Relaxed surfaces of BaZn3GeN4 (Cm)

Miller indices refer to the conventional cell with roughly a = 11.9 Å, b = 3.4 Å, c = 8.4 Å, beta = 134.6°. A slab's termination, or an adsorbate's site, needn't be the most stable one. Unless it was free, the lattice is the bulk crystal's, which may come from another functional.

A (001) slab (6 Ba, 6 Ge, 24 N and 18 Zn atoms), relaxed in r2SCAN with the first 28 atoms held:
54
Lattice="6.1435 0 0 1.8088 6.417 0 0 0 33.8157" pbc="T T F"
Zn 3.437 0.763 12.748
Zn 4.341 3.971 12.748
N 2.919 2.641 13.051
N 3.823 5.849 13.051
Ba 0.502 1.59 13.905
Ba 1.406 4.799 13.905
Zn 3.534 2.467 15.087
Zn 4.438 5.676 15.087
N 4.136 0.566 15.274
N 5.04 3.774 15.274
N 1.769 2.965 16.195
N 2.673 6.173 16.195
Ge 5.24 0.255 16.695
Ge 6.145 3.463 16.695
Zn 1.82 1.219 17.208
Zn 2.724 4.427 17.208
N 5.6 1.885 17.737
N 6.505 5.093 17.737
Zn 3.962 2.346 18.754
Zn 4.867 5.555 18.754
N 2.54 1.016 19.056
N 3.444 4.224 19.056
Ba 1.027 3.174 19.91
Ba 1.932 6.382 19.91
Zn 3.155 0.842 21.092
Zn 4.059 4.051 21.092
N 4.661 2.15 21.279
N 5.566 5.358 21.279
Ba 5.831 0.09 8.035
N 5.38 5.462 9.234
N 4.46 2.16 9.265
Zn 4.001 4.059 9.281
Zn 2.969 0.911 9.433
N 2.175 4.618 10.113
N 1.214 1.351 10.172
Ge 6.528 5.055 10.624
Ge 5.629 1.905 10.658
Zn 2.153 2.882 11.204
Zn 3.017 6.052 11.267
N 5.075 0.293 11.676
N 5.975 3.519 11.67
N 1.394 1.358 22.142
N 2.278 4.537 22.121
Ge 5.778 1.861 22.684
Ge 6.673 5.018 22.734
Zn 2.384 2.826 23.179
Zn 3.187 5.992 23.201
N 5.32 0.26 23.689
N 6.095 3.452 23.742
Zn 3.682 0.661 24.644
Zn 4.374 3.98 24.748
N 3.157 2.504 24.953
N 4.047 5.856 24.952
Ba 0.915 1.514 25.754

A (010) slab (7 Ba, 7 Ge, 28 N and 21 Zn atoms), relaxed in r2SCAN:
63
Lattice="8.3746 0 0 -0.1319 8.4803 0 0 0 25.8005" pbc="T T F"
N 6.371 5.262 7.823
Ba 8.09 8.257 7.84
Zn 6.396 3.353 7.883
Zn 4.986 6.59 7.919
N 1.752 3.539 8.029
N 3.029 6.451 7.986
Zn 2.973 1.894 8.074
N 4.873 2.053 8.125
Ge 1.66 5.299 8.15
N 1.945 0.869 9.44
N 5.779 7.839 9.425
N 7.293 2.153 9.464
Ge 5.633 1.188 9.552
Zn 0.841 2.727 9.59
Ba 4.151 4.23 9.625
Zn 7.144 5.524 9.573
N 0.67 6.078 9.634
Zn 2.676 7.588 9.561
Zn 2.883 1.419 11.19
Zn 6.936 3.194 11.21
N 1.686 3.63 11.244
N 6.208 5.052 11.243
N 3.107 6.482 11.244
Zn 5.184 6.945 11.185
Ba 8.235 8.449 11.233
N 4.851 1.787 11.269
Ge 1.495 5.459 11.281
N 2.009 0.86 12.9
Ge 5.656 1.155 12.9
N 7.308 2.145 12.9
Zn 1.006 2.738 12.9
Ba 4.174 4.201 12.9
Zn 7.12 5.568 12.9
N 0.651 6.104 12.9
Zn 2.762 7.559 12.9
N 5.817 7.822 12.9
N 4.851 1.787 14.531
Ge 1.495 5.459 14.52
Zn 2.883 1.419 14.611
Zn 6.936 3.194 14.59
N 1.686 3.63 14.557
N 6.208 5.052 14.558
N 3.107 6.482 14.557
Zn 5.184 6.945 14.615
Ba 8.235 8.449 14.568
Ge 5.633 1.188 16.248
Zn 0.841 2.727 16.211
Ba 4.151 4.23 16.176
Zn 7.144 5.524 16.228
N 0.67 6.078 16.166
Zn 2.676 7.588 16.24
N 7.293 2.153 16.336
N 1.945 0.869 16.361
N 5.779 7.839 16.375
Zn 2.973 1.894 17.727
N 4.873 2.053 17.675
Ge 1.66 5.299 17.65
N 1.752 3.539 17.771
N 3.029 6.451 17.814
Zn 6.396 3.353 17.917
Zn 4.986 6.59 17.882
N 6.371 5.262 17.977
Ba 8.09 8.257 17.96

A (001) slab (3 Ba, 3 Ge, 12 N and 9 Zn atoms), relaxed in r2SCAN with the first 12 atoms held:
27
Lattice="3.3335 0 0 -1.6668 5.913 0 0 0 32.6344" pbc="T T F"
Ba 1.667 0.052 12.724
Zn 0 2.732 13.905
N 1.667 3.827 14.093
N 0 0.898 15.014
Ge 1.667 4.975 15.513
Zn 1.667 1.421 16.027
N 0 4.879 16.555
Zn 0 3.177 17.572
N 1.667 2.169 17.875
Ba 0 0.128 18.729
Zn 1.667 2.808 19.91
N 0 3.903 20.098
Zn 1.666 2.548 8.2
N -0.001 3.405 8.468
N 1.666 0.792 9.136
Ge -0.001 4.887 9.506
Zn -0.001 1.389 10.052
N 1.666 4.817 10.599
Zn 1.667 3.121 11.561
N 0 2.104 11.934
N 1.667 0.945 21.031
Ge 0 5.032 21.544
Zn 0 1.554 21.94
N 1.667 4.936 22.635
Zn 1.666 3.203 23.55
N -0.001 2.194 23.841
Ba 1.666 0.367 24.617

A (100) slab (6 Ba, 6 Ge, 24 N and 18 Zn atoms), relaxed in r2SCAN with the first 20 atoms held:
54
Lattice="6.667 0 0 0 8.4813 0 0 0 28.3603" pbc="T T F"
Ba 1.667 4.329 12.087
Ba 5 4.329 12.087
N 0 6.688 12.799
N 3.334 6.688 12.799
Zn 0 1.6 13.15
Zn 3.334 1.6 13.15
Ge 1.667 7.358 13.603
Ge 5 7.358 13.603
N 1.667 0.693 13.794
N 5 0.693 13.794
N 0 3.492 14.135
N 3.334 3.492 14.135
Zn 0 5.328 14.911
Zn 3.334 5.328 14.911
Zn 1.667 2.994 15.063
Zn 5 2.994 15.063
N 1.667 6.415 15.256
N 5 6.415 15.256
Ba 0 0.153 16.274
Ba 3.334 0.153 16.274
Ba 0 0.304 7.99
N 1.612 2.389 8.721
N 5.053 2.389 8.721
Ge 3.333 3.035 9.311
Zn 1.71 5.847 9.299
Zn 4.955 5.847 9.3
Ge 6.666 3.157 9.405
N 3.332 4.864 9.57
N 6.666 4.98 9.64
N 1.627 7.731 9.953
N 5.039 7.731 9.953
Zn 1.688 1.181 10.547
Zn 4.977 1.181 10.546
Zn 0 7.31 10.929
Zn 3.333 7.444 10.85
N 3.333 2.192 11.134
N 6.666 2.197 11.155
N 1.667 2.477 16.985
N 5 2.497 16.988
Zn 5.001 5.63 17.18
Zn 1.666 5.722 17.171
Ge 3.361 3.082 17.848
Ge 6.64 3.082 17.848
N 0.027 4.942 18.005
N 3.307 4.943 18.001
N 1.667 7.58 18.609
N 5 7.757 18.615
Zn 3.388 6.856 18.975
Zn 6.612 6.857 18.976
Zn 1.667 0.984 19.172
Zn 5 1.154 19.333
N 0.057 2.148 19.455
N 3.276 2.149 19.455
Ba 1.666 3.977 20.355

A (111) slab (5 Ba, 5 Ge, 20 N and 15 Zn atoms), relaxed in r2SCAN with the first 13 atoms held:
45
Lattice="6.1435 0 0 -1.2834 7.7087 0 0 0 28.003" pbc="T T F"
Zn 0.39 4.808 12.247
Zn 2.104 2.372 12.605
Zn 1.628 7.316 12.899
Ge 3.811 5.012 13.32
N 1.489 0.677 13.746
N 3.266 6.813 13.896
Ba 5.216 2.002 14.029
N 2.706 3.71 13.968
N -0.565 4.935 14.021
Zn -0.514 6.819 14.746
Zn 1.199 4.384 15.104
Zn 2.007 1.619 15.398
Ge 2.906 7.024 15.82
Zn 3.403 3.403 8.393
Ge 5.575 1.034 8.716
N 1.917 4.335 8.733
Ba -0.142 5.764 8.65
N 5.051 2.835 9.004
N 1.17 0.902 9.139
N 3.247 7.37 9.103
Zn 1.216 2.835 9.766
Zn 2.943 0.413 10.079
Zn 2.627 5.473 10.228
Ge 4.699 3.044 10.947
N 1.126 6.362 11.202
N 4.149 4.823 11.407
N 3.601 1.694 11.501
N 0.322 2.915 11.58
Ba 4.864 7.582 11.579
N 0.591 2.708 16.221
N 3.683 1.082 16.402
Ba 4.241 4.197 16.496
N 1.782 5.734 16.489
N 4.692 6.981 16.508
Zn 5.839 1.19 17.054
Zn 0.192 6.333 17.623
Zn 1.206 3.516 17.88
Ge 3.337 1.312 18.334
N 2.984 3.092 18.695
N -0.011 4.725 18.914
N 0.963 7.706 18.996
N 5.087 1.326 19.082
Zn 4.957 3.313 19.35
Zn 0.572 0.584 19.396
Ba 2.302 5.588 19.765

A (001) slab (9 Ba, 9 Ge, 36 N and 27 Zn atoms), relaxed in r2SCAN with the first 42 atoms held:
81
Lattice="7.7438 0 0 -1.2864 7.6362 0 0 0 33.8157" pbc="T T F"
Zn 5.597 1.816 12.748
Zn 0.005 4.361 12.748
Zn 2.158 6.906 12.748
N 3.75 1.194 13.051
N 5.903 3.74 13.051
N 0.312 6.285 13.051
Ba 1.116 1.239 13.905
Ba 3.268 3.785 13.905
Ba 5.421 6.33 13.905
Zn 4.238 0.782 15.087
Zn 6.391 3.327 15.087
Zn 0.799 5.872 15.087
N 6.151 1.347 15.274
N 0.56 3.892 15.274
N 2.712 6.438 15.274
N 2.838 1.965 16.195
N 4.991 4.511 16.195
N -0.6 7.056 16.195
Ge 7.027 0.606 16.695
Ge 1.436 3.151 16.695
Ge 3.588 5.697 16.695
Zn 2.161 0.355 17.208
Zn 4.314 2.901 17.208
Zn 6.466 5.446 17.208
N 0.286 1.941 17.737
N 2.439 4.486 17.737
N 4.591 7.031 17.737
Zn 4.579 0.494 18.754
Zn 6.731 3.039 18.754
Zn 1.14 5.585 18.754
N 4.885 2.418 19.056
N -0.707 4.963 19.056
N 1.446 7.509 19.056
Ba 2.25 2.463 19.91
Ba 4.402 5.008 19.91
Ba -1.189 7.554 19.91
Zn 5.373 2.005 21.092
Zn -0.219 4.551 21.092
Zn 1.934 7.096 21.092
N 5.133 0.025 21.279
N 7.285 2.57 21.279
N 1.694 5.116 21.279
Ba 7.571 0.146 8.147
N 5.065 0.206 9.232
N 7.096 2.607 9.232
Zn 5.185 2.164 9.447
Zn -0.378 4.499 9.376
Zn 1.958 7.261 9.376
N 1.281 5.465 9.595
N 1.674 0.724 10.125
N 6.021 5.866 10.125
N 3.849 3.294 10.281
Ge 2.452 4.475 10.585
Ge 0.317 1.924 10.664
Ge 4.612 7.004 10.664
Zn -0.113 6.644 11.119
Zn 3.06 1.735 11.264
Zn 5.255 4.33 11.264
N 6.872 0.737 11.688
N 1.291 3.248 11.676
N 3.469 5.824 11.676
N 3.971 3.19 22.118
N 1.807 0.661 22.174
N 6.106 5.744 22.174
Ge 0.4 1.833 22.711
Ge 2.594 4.355 22.718
Ge 4.717 6.937 22.711
Zn 3.367 1.567 23.139
Zn 5.471 4.056 23.139
Zn -0.185 6.705 23.197
N 1.43 3.157 23.724
N 3.582 5.701 23.724
N 6.997 0.631 23.772
Zn 0.183 4.338 24.67
Zn 2.21 6.735 24.67
Zn 5.606 1.808 24.772
N 3.889 0.987 24.96
N 6.131 3.637 24.96
N 0.355 6.248 25.073
Ba 1.59 1.256 25.754
Ba 5.483 5.86 25.754
